Relaxed structures from a DFT study of the etch step (*O)2SiF2 + H2(g) → (*O)SiHF2 + *OH (H2 breaking the Si-O back bond; once the site has reacted with 1 HF) on α-cristobalite SiO2(101) with 4.9 single silanols per nm²

They can include metastable forms, forms that only their symmetry keeps from distorting, and reference structures, such as a clean host or a free molecule. Many lattices were held, and may come from another functional. Learned potentials proposed many of the starting structures, and made any amorphous part.

A slab (2 F, 18 H, 63 O and 32 Si atoms), relaxed in r2SCAN+rVV10 with the first 40 atoms held:
115
Lattice="12.8567 0 0 -2.0524 12.6918 0 0 0 25" pbc="T T F"
H 7.08 2.814 6
H 3.353 5.987 6
H -0.375 9.16 6
H 8.755 12.333 6
H 1.73 0.184 6.474
H 10.859 3.357 6.474
H 7.132 6.53 6.474
H 3.405 9.703 6.474
O 5.86 1.102 7.332
O 2.133 4.275 7.332
O 11.262 7.448 7.332
O 7.535 10.621 7.332
Si 6.589 2.542 7.355
Si 2.862 5.715 7.355
Si -0.866 8.888 7.355
Si 8.264 12.061 7.355
Si 2.254 0.295 7.843
O 9.267 0.518 7.774
Si 11.383 3.467 7.843
O 5.539 3.691 7.774
Si 7.656 6.64 7.843
O 1.812 6.864 7.774
Si 3.929 9.813 7.843
O 10.941 10.037 7.774
O 0 2.816 7.898
O 9.129 5.989 7.898
O 5.402 9.162 7.898
O 1.675 12.335 7.898
Si 5.232 0.017 8.345
O 2.383 1.84 8.29
Si 1.505 3.19 8.345
O 11.512 5.013 8.29
Si 10.634 6.363 8.345
O 7.785 8.186 8.29
Si 6.907 9.536 8.345
O 4.058 11.358 8.29
O 7.806 2.577 8.414
O 4.078 5.75 8.414
O 0.351 8.923 8.414
O 9.481 12.096 8.414
Si 10.779 11.238 8.848
Si 9.106 1.719 8.851
O 10.408 2.672 8.868
Si 5.379 4.894 8.851
O 6.679 5.85 8.864
Si 1.649 8.066 8.855
O 2.952 9.022 8.864
O -0.771 12.19 8.864
O 1.53 3.854 9.812
O 10.625 7.032 9.815
O 6.976 10.145 9.828
O 5.283 0.611 9.854
O 8.903 1.109 10.345
O 5.19 4.308 10.342
O 10.563 10.668 10.339
O 1.442 7.51 10.356
H 5.397 11.949 10.735
O 0.039 2.223 11.213
Si 0.834 3.633 11.245
Si 4.591 0.475 11.309
O 9.089 5.498 11.271
Si 9.945 6.872 11.271
O 5.398 8.618 11.344
Si 6.248 9.994 11.261
O 5.223 11.253 11.382
O 1.78 11.745 11.385
O 3.549 1.694 11.538
O -0.178 4.848 11.557
O 8.978 8.12 11.604
Si 9.416 1.463 11.854
Si 5.665 4.547 11.875
Si 1.914 7.703 11.895
Si 11.058 10.919 11.859
O 9.572 3.052 12.046
O 10.858 0.805 12.144
O 7.128 3.914 12.125
O 3.384 7.081 12.113
O -0.337 10.262 12.061
O 5.778 6.122 12.215
O -1.647 12.494 12.186
Si 8.666 4.363 12.349
O 2.023 9.265 12.31
Si 12.417 1.167 12.352
O 1.984 3.644 12.383
O 11.13 6.837 12.372
Si 4.926 7.478 12.398
O 7.374 10.031 12.414
Si 1.191 10.646 12.414
O 5.709 0.63 12.462
Si 3.321 2.797 12.714
Si -0.427 5.947 12.726
O 4.597 3.784 12.82
O 0.859 6.925 12.844
Si 8.732 9.217 12.786
O 8.35 0.834 12.885
O 9.998 10.223 12.85
Si 6.924 0.433 13.481
O -0.192 1.829 13.82
O 8.858 4.887 13.864
O 5.222 7.98 13.917
O 1.35 11.324 13.887
O 2.971 2.082 14.133
O -0.788 5.203 14.126
F 4.902 11.674 14.1
H 0.715 1.78 14.157
H 9.754 5.082 14.17
O 8.6 8.541 14.246
H 4.969 8.876 14.159
H -0.432 4.32 14.28
H 7.796 8.044 14.434
H 3.604 1.46 14.506
F 6.614 1.38 14.705
H 1.073 10.814 14.651
H 8.307 12.238 14.805
H 8.144 11.592 15.139

A slab (2 F, 18 H, 63 O and 32 Si atoms), relaxed in r2SCAN+rVV10 with the first 40 atoms held:
115
Lattice="12.8567 0 0 -2.0524 12.6918 0 0 0 25" pbc="T T F"
H 7.08 2.814 6
H 3.353 5.987 6
H -0.375 9.16 6
H 8.755 12.333 6
H 1.73 0.184 6.474
H 10.859 3.357 6.474
H 7.132 6.53 6.474
H 3.405 9.703 6.474
O 5.86 1.102 7.332
O 2.133 4.275 7.332
O 11.262 7.448 7.332
O 7.535 10.621 7.332
Si 6.589 2.542 7.355
Si 2.862 5.715 7.355
Si -0.866 8.888 7.355
Si 8.264 12.061 7.355
Si 2.254 0.295 7.843
O 9.267 0.518 7.774
Si 11.383 3.467 7.843
O 5.539 3.691 7.774
Si 7.656 6.64 7.843
O 1.812 6.864 7.774
Si 3.929 9.813 7.843
O 10.941 10.037 7.774
O 0 2.816 7.898
O 9.129 5.989 7.898
O 5.402 9.162 7.898
O 1.675 12.335 7.898
Si 5.232 0.017 8.345
O 2.383 1.84 8.29
Si 1.505 3.19 8.345
O 11.512 5.013 8.29
Si 10.634 6.363 8.345
O 7.785 8.186 8.29
Si 6.907 9.536 8.345
O 4.058 11.358 8.29
O 7.806 2.577 8.414
O 4.078 5.75 8.414
O 0.351 8.923 8.414
O 9.481 12.096 8.414
Si 9.109 1.722 8.842
Si 1.648 8.064 8.849
Si 10.779 11.238 8.844
O 10.41 2.678 8.868
Si 5.377 4.892 8.858
O 6.684 5.842 8.867
O 2.953 9.018 8.868
O -0.772 12.191 8.866
O 1.543 3.899 9.786
O 10.634 6.989 9.834
O 6.945 10.149 9.834
O 5.249 0.605 9.866
O 8.945 1.125 10.334
O 1.416 7.481 10.336
O 10.567 10.649 10.328
O 5.183 4.314 10.359
O 0.261 2.121 11.176
Si 0.906 3.604 11.227
O 5.615 8.345 11.232
Si 4.582 0.395 11.323
O 9.247 5.317 11.308
Si 10.009 6.749 11.303
Si 6.28 9.825 11.272
O 1.813 11.64 11.359
O 3.501 1.571 11.609
O -0.196 4.72 11.594
O 5.085 10.85 11.63
O 8.998 7.953 11.668
Si 9.556 1.309 11.816
Si -1.726 10.822 11.833
H 5.351 11.759 11.83
Si 5.7 4.438 11.892
Si 1.96 7.608 11.853
O 11.047 0.731 11.996
O 3.442 6.982 11.958
O -0.281 10.115 11.975
O 7.18 3.818 12.055
O 9.571 2.858 12.244
O -1.506 12.381 12.208
Si 12.591 1.081 12.305
O 2.091 3.708 12.318
Si 4.966 7.36 12.345
O 2.085 9.154 12.319
Si 8.709 4.225 12.384
O 5.785 5.972 12.379
O 11.207 6.771 12.391
O 7.458 9.943 12.387
Si 1.232 10.526 12.376
O 5.719 0.523 12.484
Si 3.315 2.741 12.726
Si -0.369 5.855 12.747
O 8.602 0.368 12.762
O 4.693 3.582 12.836
O 0.949 6.794 12.819
Si 8.8 9.115 12.791
O 10.071 10.117 12.825
H 7.015 12.394 13.284
O -0.088 1.762 13.771
O 5.121 8.018 13.825
O 1.347 11.209 13.847
O 8.811 4.808 13.89
H 4.805 8.92 13.943
Si 6.239 0.608 14.002
H 0.827 1.782 14.106
O 2.819 2.127 14.148
H 9.691 5.02 14.228
O -0.716 5.143 14.167
H 7.067 1.762 14.305
H -0.38 4.251 14.31
O 8.665 8.514 14.284
H 7.873 8.003 14.482
F 4.825 11.925 14.465
H 3.413 1.517 14.608
H 1.17 10.669 14.622
F 4.971 0.74 14.977

A slab (2 F, 18 H, 63 O and 32 Si atoms), relaxed in r2SCAN+rVV10 with the first 40 atoms held:
115
Lattice="12.8567 0 0 -2.0524 12.6918 0 0 0 25" pbc="T T F"
H 7.08 2.814 6
H 3.353 5.987 6
H -0.375 9.16 6
H 8.755 12.333 6
H 1.73 0.184 6.474
H 10.859 3.357 6.474
H 7.132 6.53 6.474
H 3.405 9.703 6.474
O 5.86 1.102 7.332
O 2.133 4.275 7.332
O 11.262 7.448 7.332
O 7.535 10.621 7.332
Si 6.589 2.542 7.355
Si 2.862 5.715 7.355
Si -0.866 8.888 7.355
Si 8.264 12.061 7.355
Si 2.254 0.295 7.843
O 9.267 0.518 7.774
Si 11.383 3.467 7.843
O 5.539 3.691 7.774
Si 7.656 6.64 7.843
O 1.812 6.864 7.774
Si 3.929 9.813 7.843
O 10.941 10.037 7.774
O 0 2.816 7.898
O 9.129 5.989 7.898
O 5.402 9.162 7.898
O 1.675 12.335 7.898
Si 5.232 0.017 8.345
O 2.383 1.84 8.29
Si 1.505 3.19 8.345
O 11.512 5.013 8.29
Si 10.634 6.363 8.345
O 7.785 8.186 8.29
Si 6.907 9.536 8.345
O 4.058 11.358 8.29
O 7.806 2.577 8.414
O 4.078 5.75 8.414
O 0.351 8.923 8.414
O 9.481 12.096 8.414
Si 9.106 1.72 8.85
O 10.408 2.673 8.868
Si 5.378 4.892 8.853
O 6.679 5.849 8.862
Si 1.65 8.066 8.856
O 2.953 9.023 8.864
Si 10.779 11.238 8.853
O -0.771 12.191 8.864
O 5.286 0.621 9.848
O 1.52 3.854 9.812
O 10.646 7.032 9.812
O 6.952 10.149 9.828
O 8.9 1.127 10.348
O 5.195 4.296 10.342
O 1.451 7.512 10.361
O 10.567 10.68 10.352
H 5.326 11.933 10.754
O 0.015 2.234 11.219
Si 0.815 3.643 11.242
O 9.05 5.504 11.219
Si 9.926 6.866 11.242
Si 4.555 0.487 11.282
O 5.421 8.585 11.348
Si 6.216 9.991 11.26
O 1.727 11.764 11.333
O 5.166 11.225 11.391
O 3.506 1.705 11.49
O -0.197 4.865 11.541
O 8.966 8.124 11.549
Si 9.386 1.486 11.862
Si 5.636 4.545 11.884
Si 1.895 7.727 11.907
Si 11.033 10.931 11.884
O 9.548 3.077 12.068
O -0.355 10.313 12.118
O 10.823 0.835 12.177
O 7.109 3.94 12.171
O 5.739 6.118 12.211
O 3.358 7.108 12.166
O -1.703 12.507 12.223
Si 8.65 4.396 12.336
O 2.001 9.293 12.295
Si 12.384 1.194 12.372
O 1.965 3.664 12.382
O 11.077 6.823 12.381
Si 4.905 7.486 12.43
O 7.364 10.065 12.398
Si 1.188 10.681 12.416
O 5.653 0.657 12.451
Si 3.287 2.782 12.692
Si -0.453 5.956 12.715
Si 8.69 9.202 12.735
O 4.567 3.762 12.815
O 0.814 6.954 12.835
O 8.299 0.859 12.869
O 9.965 10.196 12.852
Si 6.865 0.524 13.485
O -0.206 1.88 13.826
O 8.928 5.005 13.818
O 5.081 8.048 13.937
O 1.396 11.358 13.883
H 0.71 1.833 14.142
O 2.92 2.015 14.082
H 9.85 4.985 14.118
O -0.818 5.193 14.108
O 8.345 8.437 14.128
H 5.978 8.255 14.233
F 4.815 11.799 14.169
H 3.38 1.195 14.298
H -0.431 4.322 14.262
H 8.744 7.575 14.293
H 1.905 10.851 14.526
F 6.573 1.549 14.646
H 3.296 9.547 15.293
H 2.863 9.716 15.878

A slab (2 F, 18 H, 63 O and 32 Si atoms), relaxed in r2SCAN+rVV10 with the first 40 atoms held:
115
Lattice="12.8567 0 0 -2.0524 12.6918 0 0 0 25" pbc="T T F"
H 7.08 2.814 6
H 3.353 5.987 6
H -0.375 9.16 6
H 8.755 12.333 6
H 1.73 0.184 6.474
H 10.859 3.357 6.474
H 7.132 6.53 6.474
H 3.405 9.703 6.474
O 5.86 1.102 7.332
O 2.133 4.275 7.332
O 11.262 7.448 7.332
O 7.535 10.621 7.332
Si 6.589 2.542 7.355
Si 2.862 5.715 7.355
Si -0.866 8.888 7.355
Si 8.264 12.061 7.355
Si 2.254 0.295 7.843
O 9.267 0.518 7.774
Si 11.383 3.467 7.843
O 5.539 3.691 7.774
Si 7.656 6.64 7.843
O 1.812 6.864 7.774
Si 3.929 9.813 7.843
O 10.941 10.037 7.774
O 0 2.816 7.898
O 9.129 5.989 7.898
O 5.402 9.162 7.898
O 1.675 12.335 7.898
Si 5.232 0.017 8.345
O 2.383 1.84 8.29
Si 1.505 3.19 8.345
O 11.512 5.013 8.29
Si 10.634 6.363 8.345
O 7.785 8.186 8.29
Si 6.907 9.536 8.345
O 4.058 11.358 8.29
O 7.806 2.577 8.414
O 4.078 5.75 8.414
O 0.351 8.923 8.414
O 9.481 12.096 8.414
Si 9.106 1.72 8.85
O 10.408 2.672 8.868
Si 5.38 4.892 8.852
O 6.679 5.85 8.861
Si 1.65 8.066 8.855
O 2.952 9.023 8.864
Si 10.778 11.237 8.852
O -0.772 12.19 8.864
O 1.521 3.854 9.812
O 10.647 7.038 9.81
O 6.957 10.151 9.827
O 5.272 0.62 9.85
O 8.904 1.119 10.348
O 5.209 4.29 10.339
O 10.562 10.672 10.346
O 1.45 7.505 10.356
H 5.378 11.979 10.753
O 0.021 2.239 11.226
Si 0.817 3.649 11.244
O 9.057 5.516 11.224
Si 9.932 6.878 11.243
Si 4.56 0.505 11.298
Si 6.222 10.017 11.262
O 5.405 8.627 11.363
O 5.193 11.269 11.381
O 1.725 11.788 11.379
O 3.524 1.734 11.512
O -0.196 4.871 11.541
O 8.972 8.135 11.554
Si 9.399 1.489 11.858
Si 5.657 4.569 11.874
Si 1.905 7.725 11.898
Si 11.039 10.924 11.874
O 9.564 3.082 12.037
O -0.352 10.29 12.095
O 10.835 0.834 12.174
O 7.123 3.954 12.178
O 5.765 6.148 12.16
O 3.367 7.104 12.151
O -1.688 12.501 12.2
Si 8.668 4.397 12.333
O 2.006 9.292 12.281
Si 12.398 1.186 12.37
O 1.964 3.677 12.385
O 11.087 6.836 12.379
Si 4.911 7.497 12.422
O 7.374 10.083 12.395
Si 1.185 10.672 12.42
O 5.674 0.674 12.452
Si 3.304 2.826 12.701
Si -0.446 5.966 12.712
Si 8.695 9.214 12.738
O 4.578 3.813 12.813
O 0.826 6.957 12.835
O 8.314 0.885 12.88
O 9.975 10.202 12.856
Si 6.882 0.525 13.487
O -0.186 1.849 13.833
O 8.964 4.979 13.822
O 5.078 8.016 13.943
O 1.379 11.333 13.895
O 2.952 2.095 14.113
H 9.892 4.969 14.106
O -0.816 5.21 14.109
O 8.343 8.457 14.133
H 0.727 1.795 14.152
H 5.969 8.227 14.25
F 4.852 11.797 14.159
H -0.39 4.364 14.293
H 8.764 7.611 14.321
H 3.571 1.452 14.473
H 1.514 10.741 14.639
F 6.571 1.539 14.657
H 6.571 5.137 15.159
H 5.935 5.525 15.181

A slab (2 F, 18 H, 63 O and 32 Si atoms), relaxed in r2SCAN+rVV10 with the first 40 atoms held:
115
Lattice="12.8567 0 0 -2.0524 12.6918 0 0 0 25" pbc="T T F"
H 7.08 2.814 6
H 3.353 5.987 6
H -0.375 9.16 6
H 8.755 12.333 6
H 1.73 0.184 6.474
H 10.859 3.357 6.474
H 7.132 6.53 6.474
H 3.405 9.703 6.474
O 5.86 1.102 7.332
O 2.133 4.275 7.332
O 11.262 7.448 7.332
O 7.535 10.621 7.332
Si 6.589 2.542 7.355
Si 2.862 5.715 7.355
Si -0.866 8.888 7.355
Si 8.264 12.061 7.355
Si 2.254 0.295 7.843
O 9.267 0.518 7.774
Si 11.383 3.467 7.843
O 5.539 3.691 7.774
Si 7.656 6.64 7.843
O 1.812 6.864 7.774
Si 3.929 9.813 7.843
O 10.941 10.037 7.774
O 0 2.816 7.898
O 9.129 5.989 7.898
O 5.402 9.162 7.898
O 1.675 12.335 7.898
Si 5.232 0.017 8.345
O 2.383 1.84 8.29
Si 1.505 3.19 8.345
O 11.512 5.013 8.29
Si 10.634 6.363 8.345
O 7.785 8.186 8.29
Si 6.907 9.536 8.345
O 4.058 11.358 8.29
O 7.806 2.577 8.414
O 4.078 5.75 8.414
O 0.351 8.923 8.414
O 9.481 12.096 8.414
Si 9.107 1.722 8.85
Si 5.373 4.891 8.85
O 10.409 2.675 8.868
O 6.68 5.842 8.865
Si 1.652 8.066 8.856
O 2.952 9.026 8.863
Si 10.779 11.238 8.853
O -0.77 12.189 8.864
O 5.303 0.614 9.85
O 1.525 3.852 9.812
O 10.657 6.996 9.829
O 6.951 10.147 9.831
O 5.136 4.289 10.326
O 8.907 1.146 10.354
O 1.464 7.514 10.359
O 10.561 10.684 10.352
H 5.265 11.841 10.785
O 0.05 2.204 11.212
Si 0.834 3.624 11.246
Si 4.576 0.467 11.284
O 9.067 5.479 11.266
Si 9.972 6.825 11.279
O 5.498 8.508 11.342
Si 6.246 9.941 11.274
O 1.765 11.736 11.33
O 5.163 11.143 11.443
O 3.508 1.664 11.493
O -0.187 4.83 11.564
O 9.019 8.093 11.577
Si 9.401 1.461 11.871
Si 5.627 4.486 11.857
Si 1.926 7.713 11.902
Si 11.052 10.915 11.879
O 7.1 3.834 12.027
O 3.392 7.088 12.135
O -0.334 10.28 12.07
O 10.847 0.813 12.151
O 9.544 3.044 12.163
O 5.762 6.045 12.231
O -1.674 12.487 12.239
Si 8.605 4.353 12.325
O 2.027 9.276 12.313
Si 12.405 1.173 12.364
O 1.99 3.638 12.379
O 11.119 6.767 12.417
Si 4.944 7.43 12.427
O 7.401 10.028 12.402
Si 1.203 10.656 12.396
O 5.676 0.638 12.453
Si 3.293 2.739 12.698
O 4.588 3.701 12.819
Si -0.397 5.917 12.758
O 0.848 6.949 12.828
Si 8.732 9.175 12.752
O 8.33 0.782 12.862
O 10 10.181 12.862
Si 6.885 0.53 13.491
O -0.22 1.871 13.821
O 8.76 5.035 13.793
O 1.378 11.38 13.85
O 5.111 7.993 13.932
H 0.694 1.857 14.146
O 2.924 1.961 14.081
H 3.316 1.095 14.241
H -0.508 4.21 14.195
O -0.573 5.172 14.181
H 6.004 8.198 14.236
O 8.398 8.42 14.152
H 8.828 7.573 14.32
F 4.799 11.854 14.261
F 6.643 1.641 14.59
H 8.839 4.455 14.556
H 1.548 10.82 14.611
H 9.938 2.575 15.232
H 9.243 2.418 15.453

A slab (2 F, 18 H, 63 O and 32 Si atoms), relaxed in r2SCAN+rVV10 with the first 40 atoms held:
115
Lattice="12.8567 0 0 -2.0524 12.6918 0 0 0 25" pbc="T T F"
H 7.08 2.814 6
H 3.353 5.987 6
H -0.375 9.16 6
H 8.755 12.333 6
H 1.73 0.184 6.474
H 10.859 3.357 6.474
H 7.132 6.53 6.474
H 3.405 9.703 6.474
O 5.86 1.102 7.332
O 2.133 4.275 7.332
O 11.262 7.448 7.332
O 7.535 10.621 7.332
Si 6.589 2.542 7.355
Si 2.862 5.715 7.355
Si -0.866 8.888 7.355
Si 8.264 12.061 7.355
Si 2.254 0.295 7.843
O 9.267 0.518 7.774
Si 11.383 3.467 7.843
O 5.539 3.691 7.774
Si 7.656 6.64 7.843
O 1.812 6.864 7.774
Si 3.929 9.813 7.843
O 10.941 10.037 7.774
O 0 2.816 7.898
O 9.129 5.989 7.898
O 5.402 9.162 7.898
O 1.675 12.335 7.898
Si 5.232 0.017 8.345
O 2.383 1.84 8.29
Si 1.505 3.19 8.345
O 11.512 5.013 8.29
Si 10.634 6.363 8.345
O 7.785 8.186 8.29
Si 6.907 9.536 8.345
O 4.058 11.358 8.29
O 7.806 2.577 8.414
O 4.078 5.75 8.414
O 0.351 8.923 8.414
O 9.481 12.096 8.414
Si 10.779 11.238 8.848
Si 9.106 1.718 8.85
O 10.407 2.672 8.867
Si 5.378 4.894 8.852
O 6.679 5.849 8.864
Si 1.649 8.066 8.854
O 2.953 9.022 8.864
O -0.771 12.19 8.864
O 1.531 3.858 9.81
O 10.624 7.029 9.816
O 6.977 10.142 9.829
O 5.287 0.613 9.853
O 8.904 1.106 10.343
O 5.186 4.311 10.345
O 10.565 10.671 10.34
O 1.441 7.513 10.357
H 5.404 11.953 10.745
O 0.04 2.227 11.209
Si 0.833 3.638 11.243
Si 4.591 0.475 11.305
O 9.077 5.507 11.275
Si 9.941 6.876 11.272
O 5.399 8.614 11.345
Si 6.246 9.992 11.261
O 5.217 11.247 11.378
O 1.777 11.745 11.376
O 3.546 1.691 11.529
O -0.18 4.852 11.554
O 8.982 8.131 11.6
Si 9.415 1.468 11.851
Si 5.657 4.545 11.879
Si 1.909 7.708 11.896
Si 11.057 10.925 11.861
O 9.567 3.058 12.036
O 10.857 0.813 12.145
O 7.121 3.915 12.13
O 3.379 7.085 12.114
O -0.339 10.268 12.066
O 5.767 6.119 12.226
O -1.648 12.501 12.185
Si 8.66 4.365 12.349
O 2.019 9.269 12.313
Si 12.417 1.174 12.351
O 1.985 3.65 12.379
O 11.123 6.834 12.375
Si 4.921 7.479 12.403
O 7.371 10.032 12.417
Si 1.19 10.652 12.413
O 5.703 0.628 12.464
Si 3.314 2.79 12.708
Si -0.431 5.948 12.726
O 4.591 3.776 12.822
O 0.853 6.93 12.843
Si 8.731 9.222 12.786
O 8.345 0.838 12.878
O 9.994 10.232 12.852
Si 6.922 0.441 13.481
O -0.187 1.84 13.817
O 8.858 4.882 13.866
O 5.213 7.987 13.92
O 1.357 11.343 13.88
H 0.725 1.798 14.143
O 2.952 2.061 14.118
O -0.787 5.2 14.125
F 4.903 11.684 14.104
H 9.755 5.077 14.169
O 8.602 8.541 14.243
H 4.969 8.887 14.157
H -0.437 4.313 14.27
H 3.526 1.356 14.434
H 7.795 8.05 14.433
F 6.615 1.393 14.701
H 1.113 10.826 14.652
H 8.469 12.306 14.852
H 8.169 11.681 15.126

A slab (2 F, 18 H, 63 O and 32 Si atoms), relaxed in r2SCAN+rVV10 with the first 40 atoms held:
115
Lattice="12.8567 0 0 -2.0524 12.6918 0 0 0 25" pbc="T T F"
H 7.08 2.814 6
H 3.353 5.987 6
H -0.375 9.16 6
H 8.755 12.333 6
H 1.73 0.184 6.474
H 10.859 3.357 6.474
H 7.132 6.53 6.474
H 3.405 9.703 6.474
O 5.86 1.102 7.332
O 2.133 4.275 7.332
O 11.262 7.448 7.332
O 7.535 10.621 7.332
Si 6.589 2.542 7.355
Si 2.862 5.715 7.355
Si -0.866 8.888 7.355
Si 8.264 12.061 7.355
Si 2.254 0.295 7.843
O 9.267 0.518 7.774
Si 11.383 3.467 7.843
O 5.539 3.691 7.774
Si 7.656 6.64 7.843
O 1.812 6.864 7.774
Si 3.929 9.813 7.843
O 10.941 10.037 7.774
O 0 2.816 7.898
O 9.129 5.989 7.898
O 5.402 9.162 7.898
O 1.675 12.335 7.898
Si 5.232 0.017 8.345
O 2.383 1.84 8.29
Si 1.505 3.19 8.345
O 11.512 5.013 8.29
Si 10.634 6.363 8.345
O 7.785 8.186 8.29
Si 6.907 9.536 8.345
O 4.058 11.358 8.29
O 7.806 2.577 8.414
O 4.078 5.75 8.414
O 0.351 8.923 8.414
O 9.481 12.096 8.414
Si 9.112 1.724 8.845
Si 10.777 11.238 8.849
O 10.409 2.682 8.863
Si 5.377 4.891 8.856
O 6.682 5.845 8.866
Si 1.649 8.064 8.85
O 2.954 9.019 8.869
O -0.771 12.187 8.868
O 1.533 3.875 9.797
O 10.671 6.985 9.831
O 6.904 10.156 9.839
O 5.24 0.611 9.863
O 8.954 1.146 10.336
O 1.429 7.477 10.339
O 10.544 10.654 10.334
O 5.186 4.31 10.356
O 0.226 2.097 11.196
Si 0.879 3.577 11.231
O 9.249 5.259 11.221
O 5.59 8.323 11.223
Si 4.561 0.425 11.317
Si 10.009 6.692 11.268
Si 6.292 9.782 11.28
O 1.809 11.658 11.366
O 3.461 1.594 11.568
O -0.214 4.712 11.58
O 8.974 7.877 11.615
O 5.196 10.936 11.66
Si 9.48 1.316 11.858
Si 5.682 4.438 11.894
Si 1.936 7.623 11.868
Si 11.081 10.806 11.853
O 10.978 0.747 12.033
O 3.414 7.001 12.028
O -0.307 10.142 11.976
O 7.168 3.842 12.088
Si 12.52 1.078 12.337
O 9.544 2.862 12.328
O 2.055 3.702 12.333
O 2.057 9.179 12.304
H 6.06 12.344 12.311
O -1.602 12.359 12.27
Si 8.705 4.239 12.367
O 5.768 5.973 12.376
O 11.161 6.72 12.405
Si 4.947 7.36 12.369
O 7.46 9.858 12.391
Si 1.203 10.551 12.379
O 5.663 0.59 12.497
H 4.674 10.747 12.451
Si 3.288 2.736 12.717
Si -0.386 5.832 12.743
O 8.461 0.448 12.77
O 4.663 3.587 12.826
O 0.903 6.811 12.814
Si 8.784 9.008 12.764
O 10.054 10.013 12.82
O -0.126 1.791 13.787
O 8.883 4.966 13.818
O 5.017 8.116 13.803
O 1.33 11.224 13.851
Si 6.237 0.636 14
H 0.79 1.78 14.117
O 2.813 2.099 14.133
H 9.772 4.908 14.196
O -0.713 5.102 14.161
H 5.884 8.247 14.205
O 8.495 8.3 14.197
H -0.378 4.204 14.282
H 8.72 7.365 14.277
H 7.063 1.769 14.371
F 4.727 11.884 14.38
H 3.423 1.502 14.591
H 1.286 10.664 14.629
F 4.975 0.764 14.994

A slab (2 F, 18 H, 63 O and 32 Si atoms), relaxed in r2SCAN+rVV10 with the first 40 atoms held:
115
Lattice="12.8567 0 0 -2.0524 12.6918 0 0 0 25" pbc="T T F"
H 7.08 2.814 6
H 3.353 5.987 6
H -0.375 9.16 6
H 8.755 12.333 6
H 1.73 0.184 6.474
H 10.859 3.357 6.474
H 7.132 6.53 6.474
H 3.405 9.703 6.474
O 5.86 1.102 7.332
O 2.133 4.275 7.332
O 11.262 7.448 7.332
O 7.535 10.621 7.332
Si 6.589 2.542 7.355
Si 2.862 5.715 7.355
Si -0.866 8.888 7.355
Si 8.264 12.061 7.355
Si 2.254 0.295 7.843
O 9.267 0.518 7.774
Si 11.383 3.467 7.843
O 5.539 3.691 7.774
Si 7.656 6.64 7.843
O 1.812 6.864 7.774
Si 3.929 9.813 7.843
O 10.941 10.037 7.774
O 0 2.816 7.898
O 9.129 5.989 7.898
O 5.402 9.162 7.898
O 1.675 12.335 7.898
Si 5.232 0.017 8.345
O 2.383 1.84 8.29
Si 1.505 3.19 8.345
O 11.512 5.013 8.29
Si 10.634 6.363 8.345
O 7.785 8.186 8.29
Si 6.907 9.536 8.345
O 4.058 11.358 8.29
O 7.806 2.577 8.414
O 4.078 5.75 8.414
O 0.351 8.923 8.414
O 9.481 12.096 8.414
Si 9.111 1.723 8.848
O 10.409 2.68 8.865
Si 5.377 4.892 8.855
O 6.679 5.848 8.864
Si 1.648 8.063 8.854
O 2.951 9.026 8.867
Si 10.777 11.237 8.852
O -0.77 12.187 8.864
O 1.524 3.892 9.788
O 10.651 7.01 9.822
O 6.934 10.147 9.832
O 5.266 0.567 9.884
O 8.933 1.142 10.34
O 5.192 4.298 10.347
O 1.442 7.479 10.342
O 10.548 10.668 10.341
H 4.908 11.587 10.789
O 0.165 2.173 11.194
Si 0.845 3.64 11.221
O 9.164 5.37 11.229
Si 4.529 0.476 11.335
Si 9.965 6.78 11.26
O 5.484 8.483 11.291
Si 6.27 9.894 11.28
O 1.756 11.725 11.409
O 3.47 1.69 11.524
O -0.231 4.799 11.545
O 8.961 8.001 11.587
O 5.268 11.152 11.573
Si 9.456 1.385 11.861
Si 5.667 4.503 11.886
Si 1.919 7.668 11.88
Si 11.06 10.869 11.865
O -0.335 10.21 12.026
O 10.944 0.797 12.051
O 7.141 3.897 12.134
O 3.387 7.041 12.091
O 9.541 2.951 12.242
O -1.622 12.433 12.235
Si 12.487 1.141 12.336
O 2.016 3.758 12.327
O 5.771 6.063 12.267
O 2.044 9.233 12.262
Si 8.682 4.312 12.367
O 11.117 6.788 12.397
Si 4.92 7.431 12.403
O 7.406 9.959 12.419
Si 1.182 10.589 12.423
O 5.639 0.656 12.504
H 6.076 12.422 12.452
Si 3.269 2.812 12.698
Si -0.426 5.9 12.725
O 8.43 0.588 12.827
O 4.622 3.695 12.827
O 0.859 6.88 12.817
Si 8.742 9.105 12.761
O 10.004 10.117 12.832
O -0.148 1.843 13.788
O 8.903 4.993 13.831
O 5.035 8.058 13.887
O 1.235 11.151 13.941
Si 6.208 0.695 14.013
H 0.768 1.823 14.117
O 2.801 2.139 14.097
O -0.773 5.147 14.126
H 9.808 4.947 14.174
H 5.913 8.253 14.237
O 8.435 8.371 14.176
H -0.4 4.267 14.266
H 8.752 7.468 14.297
H 6.951 1.877 14.408
F 4.752 11.983 14.427
H 1.965 10.898 14.512
H 3.41 1.541 14.558
F 4.904 0.737 14.971
